Relaxed crystal structures

InZrN (P4/nmm), relaxed in r2SCAN:
{"group": "P4/nmm", "origin": 2, "cell": {"a": 3.865, "c": 7.427}, "sites": [["In", "2c", 0.25, 0.25, 0.4148], ["Zr", "2c", 0.25, 0.25, 0.8777], ["N", "2a", 0.75, 0.25, 0]]}

InZrN (P4/nmm), relaxed in r2SCAN:
{"group": "P4/nmm", "origin": 2, "cell": {"a": 3.171, "c": 10.428}, "sites": [["Zr", "2c", 0.25, 0.25, 0.8837], ["N", "2c", 0.25, 0.25, 0.0935], ["In", "2c", 0.25, 0.25, 0.3631]]}

InZrN (R-3m), relaxed in r2SCAN:
{"group": "R-3m", "cell": {"a": 3.576, "c": 30.58}, "sites": [["Zr", "6c", 0, 0, 0.1237], ["N", "6c", 0, 0, 0.1966], ["In", "6c", 0, 0, 0.3705]]}

InZrN (P3m1), relaxed in r2SCAN:
{"group": "P3m1", "cell": {"a": 3.256, "c": 22.193}, "sites": [["Zr", "1c", "2/3", "1/3", 0], ["N", "1b", "1/3", "2/3", 0.0596], ["Zr", "1a", 0, 0, 0.1181], ["N", "1c", "2/3", "1/3", 0.1745], ["Zr", "1b", "1/3", "2/3", 0.2385], ["N", "1c", "2/3", "1/3", 0.3004], ["Zr", "1a", 0, 0, 0.3624], ["N", "1b", "1/3", "2/3", 0.4082], ["In", "1b", "1/3", "2/3", 0.5082], ["In", "1c", "2/3", "1/3", 0.643], ["In", "1b", "1/3", "2/3", 0.7699], ["In", "1a", 0, 0, 0.8884]]}

InZrN (P4/nmm), relaxed in r2SCAN:
{"group": "P4/nmm", "origin": 2, "cell": {"a": 3.235, "c": 125.662}, "sites": [["N", "2c", 0.25, 0.25, 0.0091], ["Zr", "2c", 0.75, 0.75, 0.0091], ["Zr", "2c", 0.25, 0.25, 0.0274], ["N", "2c", 0.75, 0.75, 0.0274], ["N", "2c", 0.25, 0.25, 0.0457], ["Zr", "2c", 0.75, 0.75, 0.0456], ["Zr", "2c", 0.25, 0.25, 0.0639], ["N", "2c", 0.75, 0.75, 0.064], ["N", "2c", 0.25, 0.25, 0.0822], ["Zr", "2c", 0.75, 0.75, 0.0823], ["Zr", "2c", 0.25, 0.25, 0.1005], ["N", "2c", 0.75, 0.75, 0.1005], ["N", "2c", 0.25, 0.25, 0.1188], ["Zr", "2c", 0.75, 0.75, 0.1187], ["Zr", "2c", 0.25, 0.25, 0.1371], ["N", "2c", 0.75, 0.75, 0.137], ["N", "2c", 0.25, 0.25, 0.1553], ["Zr", "2c", 0.75, 0.75, 0.1552], ["Zr", "2c", 0.25, 0.25, 0.1736], ["N", "2c", 0.75, 0.75, 0.1736], ["N", "2c", 0.25, 0.25, 0.1917], ["Zr", "2c", 0.75, 0.75, 0.1918], ["Zr", "2c", 0.25, 0.25, 0.21], ["N", "2c", 0.75, 0.75, 0.2107], ["N", "2c", 0.25, 0.25, 0.2276], ["Zr", "2c", 0.75, 0.75, 0.2288], ["In", "2c", 0.25, 0.25, 0.2494], ["In", "2c", 0.75, 0.75, 0.2705], ["In", "2c", 0.25, 0.25, 0.2901], ["In", "2c", 0.75, 0.75, 0.31], ["In", "2c", 0.25, 0.25, 0.3301], ["In", "2c", 0.75, 0.75, 0.35], ["In", "2c", 0.25, 0.25, 0.37], ["In", "2c", 0.75, 0.75, 0.39], ["In", "2c", 0.25, 0.25, 0.41], ["In", "2c", 0.75, 0.75, 0.4301], ["In", "2c", 0.25, 0.25, 0.4501], ["In", "2c", 0.75, 0.75, 0.4701], ["In", "2c", 0.25, 0.25, 0.49]]}

InZrN (P3m1), relaxed in r2SCAN:
{"group": "P3m1", "cell": {"a": 3.231, "c": 144.216}, "sites": [["Zr", "1c", "2/3", "1/3", 0.0003], ["N", "1b", "1/3", "2/3", 0.0096], ["Zr", "1a", 0, 0, 0.0185], ["N", "1c", "2/3", "1/3", 0.0275], ["Zr", "1b", "1/3", "2/3", 0.0373], ["N", "1c", "2/3", "1/3", 0.0471], ["Zr", "1a", 0, 0, 0.0558], ["N", "1b", "1/3", "2/3", 0.0647], ["Zr", "1c", "2/3", "1/3", 0.0746], ["N", "1b", "1/3", "2/3", 0.0844], ["Zr", "1a", 0, 0, 0.0932], ["N", "1c", "2/3", "1/3", 0.102], ["Zr", "1b", "1/3", "2/3", 0.1119], ["N", "1c", "2/3", "1/3", 0.1217], ["Zr", "1a", 0, 0, 0.1305], ["N", "1b", "1/3", "2/3", 0.1393], ["Zr", "1c", "2/3", "1/3", 0.1492], ["N", "1b", "1/3", "2/3", 0.159], ["Zr", "1a", 0, 0, 0.1678], ["N", "1c", "2/3", "1/3", 0.1766], ["Zr", "1b", "1/3", "2/3", 0.1865], ["N", "1c", "2/3", "1/3", 0.1964], ["Zr", "1a", 0, 0, 0.2052], ["N", "1b", "1/3", "2/3", 0.214], ["Zr", "1c", "2/3", "1/3", 0.2238], ["N", "1b", "1/3", "2/3", 0.2337], ["Zr", "1a", 0, 0, 0.2425], ["N", "1c", "2/3", "1/3", 0.2513], ["Zr", "1b", "1/3", "2/3", 0.2611], ["N", "1c", "2/3", "1/3", 0.271], ["Zr", "1a", 0, 0, 0.2798], ["N", "1b", "1/3", "2/3", 0.2886], ["Zr", "1c", "2/3", "1/3", 0.2984], ["N", "1b", "1/3", "2/3", 0.3083], ["Zr", "1a", 0, 0, 0.3171], ["N", "1c", "2/3", "1/3", 0.3259], ["Zr", "1b", "1/3", "2/3", 0.3357], ["N", "1c", "2/3", "1/3", 0.3456], ["Zr", "1a", 0, 0, 0.3544], ["N", "1b", "1/3", "2/3", 0.3632], ["Zr", "1c", "2/3", "1/3", 0.373], ["N", "1b", "1/3", "2/3", 0.3829], ["Zr", "1a", 0, 0, 0.3918], ["N", "1c", "2/3", "1/3", 0.4005], ["Zr", "1b", "1/3", "2/3", 0.4103], ["N", "1c", "2/3", "1/3", 0.4201], ["Zr", "1a", 0, 0, 0.4291], ["N", "1b", "1/3", "2/3", 0.4377], ["Zr", "1c", "2/3", "1/3", 0.4475], ["N", "1b", "1/3", "2/3", 0.4571], ["Zr", "1a", 0, 0, 0.4668], ["N", "1c", "2/3", "1/3", 0.4738], ["In", "1c", "2/3", "1/3", 0.4894], ["In", "1a", 0, 0, 0.5103], ["In", "1b", "1/3", "2/3", 0.53], ["In", "1c", "2/3", "1/3", 0.5495], ["In", "1a", 0, 0, 0.5691], ["In", "1b", "1/3", "2/3", 0.5889], ["In", "1c", "2/3", "1/3", 0.6087], ["In", "1a", 0, 0, 0.6285], ["In", "1b", "1/3", "2/3", 0.6482], ["In", "1c", "2/3", "1/3", 0.668], ["In", "1a", 0, 0, 0.6876], ["In", "1b", "1/3", "2/3", 0.7073], ["In", "1c", "2/3", "1/3", 0.7271], ["In", "1a", 0, 0, 0.7467], ["In", "1b", "1/3", "2/3", 0.7664], ["In", "1c", "2/3", "1/3", 0.7862], ["In", "1a", 0, 0, 0.8059], ["In", "1b", "1/3", "2/3", 0.8257], ["In", "1c", "2/3", "1/3", 0.8453], ["In", "1a", 0, 0, 0.8651], ["In", "1b", "1/3", "2/3", 0.8847], ["In", "1c", "2/3", "1/3", 0.9044], ["In", "1a", 0, 0, 0.9241], ["In", "1b", "1/3", "2/3", 0.9439], ["In", "1c", "2/3", "1/3", 0.9644], ["In", "1a", 0, 0, 0.9831]]}

InZrN (Pnma), relaxed in r2SCAN:
{"group": "Pnma", "cell": {"a": 8.238, "b": 3.322, "c": 8.775}, "sites": [["In", "4c", 0.0226, 0.25, 0.6638], ["Zr", "4c", 0.1533, 0.25, 0.0429], ["N", "4c", 0.9022, 0.25, 0.0859]]}

InZrN (P3m1), no spin, relaxed in r2SCAN:
{"group": "P3m1", "cell": {"a": 3.255, "c": 142.482}, "sites": [["Zr", "1c", "2/3", "1/3", 0], ["N", "1b", "1/3", "2/3", 0.009], ["Zr", "1a", 0, 0, 0.018], ["N", "1c", "2/3", "1/3", 0.0274], ["Zr", "1b", "1/3", "2/3", 0.0369], ["N", "1a", 0, 0, 0.046], ["Zr", "1c", "2/3", "1/3", 0.0552], ["N", "1b", "1/3", "2/3", 0.0645], ["Zr", "1a", 0, 0, 0.0738], ["N", "1c", "2/3", "1/3", 0.083], ["Zr", "1b", "1/3", "2/3", 0.0923], ["N", "1a", 0, 0, 0.1016], ["Zr", "1c", "2/3", "1/3", 0.1108], ["N", "1b", "1/3", "2/3", 0.1201], ["Zr", "1a", 0, 0, 0.1293], ["N", "1c", "2/3", "1/3", 0.1386], ["Zr", "1b", "1/3", "2/3", 0.1478], ["N", "1a", 0, 0, 0.1571], ["Zr", "1c", "2/3", "1/3", 0.1664], ["N", "1b", "1/3", "2/3", 0.1756], ["Zr", "1a", 0, 0, 0.1849], ["N", "1c", "2/3", "1/3", 0.1941], ["Zr", "1b", "1/3", "2/3", 0.2034], ["N", "1a", 0, 0, 0.2127], ["Zr", "1c", "2/3", "1/3", 0.2219], ["N", "1b", "1/3", "2/3", 0.2312], ["Zr", "1a", 0, 0, 0.2404], ["N", "1c", "2/3", "1/3", 0.2497], ["Zr", "1b", "1/3", "2/3", 0.2589], ["N", "1a", 0, 0, 0.2682], ["Zr", "1c", "2/3", "1/3", 0.2775], ["N", "1b", "1/3", "2/3", 0.2867], ["Zr", "1a", 0, 0, 0.296], ["N", "1c", "2/3", "1/3", 0.3052], ["Zr", "1b", "1/3", "2/3", 0.3145], ["N", "1a", 0, 0, 0.3238], ["Zr", "1c", "2/3", "1/3", 0.333], ["N", "1b", "1/3", "2/3", 0.3423], ["Zr", "1a", 0, 0, 0.3515], ["N", "1c", "2/3", "1/3", 0.3608], ["Zr", "1b", "1/3", "2/3", 0.3701], ["N", "1a", 0, 0, 0.3793], ["Zr", "1c", "2/3", "1/3", 0.3886], ["N", "1b", "1/3", "2/3", 0.3979], ["Zr", "1a", 0, 0, 0.407], ["N", "1c", "2/3", "1/3", 0.4163], ["Zr", "1b", "1/3", "2/3", 0.4257], ["N", "1a", 0, 0, 0.4349], ["Zr", "1c", "2/3", "1/3", 0.4439], ["N", "1b", "1/3", "2/3", 0.4534], ["Zr", "1a", 0, 0, 0.4635], ["N", "1c", "2/3", "1/3", 0.4702], ["In", "1c", "2/3", "1/3", 0.4864], ["In", "1a", 0, 0, 0.5074], ["In", "1b", "1/3", "2/3", 0.5271], ["In", "1c", "2/3", "1/3", 0.5467], ["In", "1a", 0, 0, 0.5665], ["In", "1b", "1/3", "2/3", 0.5864], ["In", "1c", "2/3", "1/3", 0.6063], ["In", "1a", 0, 0, 0.6262], ["In", "1b", "1/3", "2/3", 0.646], ["In", "1c", "2/3", "1/3", 0.6658], ["In", "1a", 0, 0, 0.6856], ["In", "1b", "1/3", "2/3", 0.7055], ["In", "1c", "2/3", "1/3", 0.7253], ["In", "1a", 0, 0, 0.7451], ["In", "1b", "1/3", "2/3", 0.7649], ["In", "1c", "2/3", "1/3", 0.7847], ["In", "1a", 0, 0, 0.8046], ["In", "1b", "1/3", "2/3", 0.8245], ["In", "1c", "2/3", "1/3", 0.8443], ["In", "1a", 0, 0, 0.8641], ["In", "1b", "1/3", "2/3", 0.8839], ["In", "1c", "2/3", "1/3", 0.9037], ["In", "1a", 0, 0, 0.9234], ["In", "1b", "1/3", "2/3", 0.9434], ["In", "1c", "2/3", "1/3", 0.9639], ["In", "1a", 0, 0, 0.9826]]}

InZrN (P-4m2), relaxed in r2SCAN:
{"group": "P-4m2", "cell": {"a": 3.229, "c": 78.732}, "sites": [["In", "2e", 0, 0, 0.1152], ["In", "2f", 0.5, 0.5, 0.1461], ["In", "2g", 0, 0.5, 0.0162], ["In", "2g", 0, 0.5, 0.08], ["In", "2g", 0, 0.5, 0.2107], ["In", "2g", 0, 0.5, 0.2489], ["In", "2g", 0, 0.5, 0.8191], ["In", "2g", 0, 0.5, 0.9516], ["Zr", "2g", 0, 0.5, 0.3104], ["Zr", "2g", 0, 0.5, 0.3685], ["Zr", "2g", 0, 0.5, 0.4269], ["Zr", "2g", 0, 0.5, 0.4856], ["Zr", "2g", 0, 0.5, 0.5438], ["Zr", "2g", 0, 0.5, 0.6019], ["Zr", "2g", 0, 0.5, 0.6603], ["Zr", "2g", 0, 0.5, 0.7203], ["N", "2g", 0, 0.5, 0.2828], ["N", "2g", 0, 0.5, 0.3395], ["N", "2g", 0, 0.5, 0.3977], ["N", "2g", 0, 0.5, 0.4563], ["N", "2g", 0, 0.5, 0.5148], ["N", "2g", 0, 0.5, 0.5728], ["N", "2g", 0, 0.5, 0.6311], ["N", "2g", 0, 0.5, 0.6907]]}
